Relaxed structures from a DFT study of gaseous PdF4; name: palladium tetrafluoride

They can include metastable forms and fragments. An ion may have rearranged or come apart. Learned potentials proposed many of the starting structures.

The neutral form of PdF4 (4 F and 1 Pd atoms, triplet), relaxed in ωB97X-D3(BJ):
5
pbc="F F F"
Pd 0.001 0 0.001
F -0.371 -0.94 1.535
F -1.734 -0.147 -0.579
F 0.305 1.433 -1.106
F 1.799 -0.346 0.149

The cation of PdF4 (4 F and 1 Pd atoms, charge +1, doublet), relaxed in ωB97X-D3(BJ):
5
pbc="F F F"
Pd 0.655 -0.248 -0.011
F -1.494 0.441 -0.016
F -2.277 -0.57 -0.553
F 2.261 -1.021 -0.114
F 0.855 1.398 0.693

The anion of PdF4 (4 F and 1 Pd atoms, charge -1, doublet), relaxed in ωB97X-D3(BJ):
5
pbc="F F F"
Pd 0 0 0
F -0.585 -0.516 1.764
F -1.453 -0.905 -0.746
F 0.586 0.515 -1.765
F 1.452 0.906 0.746
